Relaxed crystal structures

MnCoGa2 (Fm-3m), relaxed in r2SCAN:
{"group": "Fm-3m", "cell": {"a": 5.911}, "sites": [["Co", "4a", 0, 0, 0], ["Mn", "4b", 0.5, 0.5, 0.5], ["Ga", "8c", 0.25, 0.25, 0.25]]}

CoGa4 (I4/mmm), relaxed in r2SCAN:
{"group": "I4/mmm", "cell": {"a": 3.911, "c": 10.902}, "sites": [["Co", "2a", 0, 0, 0], ["Ga", "8g", 0, 0.5, 0.1304]]}

CoCuGa3 (P4mm), relaxed in r2SCAN:
{"group": "P4mm", "cell": {"a": 2.861, "c": 8.477}, "sites": [["Ga", "1a", 0, 0, 0], ["Co", "1b", 0.5, 0.5, 0.1598], ["Ga", "1a", 0, 0, 0.3322], ["Ga", "1a", 0, 0, 0.6259], ["Cu", "1b", 0.5, 0.5, 0.8107]]}

Co3Zn5Ga4 (P4/mmm), relaxed in r2SCAN:
{"group": "P4/mmm", "cell": {"a": 2.778, "c": 20.658}, "sites": [["Co", "1c", 0.5, 0.5, 0], ["Ga", "2g", 0, 0, 0.0717], ["Co", "2h", 0.5, 0.5, 0.1429], ["Ga", "2g", 0, 0, 0.2159], ["Zn", "2h", 0.5, 0.5, 0.3166], ["Zn", "2g", 0, 0, 0.4083], ["Zn", "1d", 0.5, 0.5, 0.5]]}

CoZnGa3 (R-3m), relaxed in r2SCAN:
{"group": "R-3m", "cell": {"a": 7.692, "c": 4.851}, "sites": [["Co", "3a", 0, 0, 0], ["Zn", "3b", 0, 0, 0.5], ["Ga", "9d", 0.5, 0, 0.5]]}

Co3Au5Ga4 (P4/mmm), relaxed in r2SCAN:
{"group": "P4/mmm", "cell": {"a": 2.908, "c": 20.449}, "sites": [["Co", "1c", 0.5, 0.5, 0], ["Ga", "2g", 0, 0, 0.0684], ["Co", "2h", 0.5, 0.5, 0.1378], ["Ga", "2g", 0, 0, 0.2045], ["Au", "2h", 0.5, 0.5, 0.2942], ["Au", "2g", 0, 0, 0.3985], ["Au", "1d", 0.5, 0.5, 0.5]]}

Co3Au3Zn2Ga4 (P4/mmm), relaxed in r2SCAN:
{"group": "P4/mmm", "cell": {"a": 2.919, "c": 19.441}, "sites": [["Co", "1c", 0.5, 0.5, 0], ["Ga", "2g", 0, 0, 0.0715], ["Co", "2h", 0.5, 0.5, 0.1447], ["Ga", "2g", 0, 0, 0.214], ["Au", "2h", 0.5, 0.5, 0.3126], ["Zn", "2g", 0, 0, 0.4068], ["Au", "1d", 0.5, 0.5, 0.5]]}
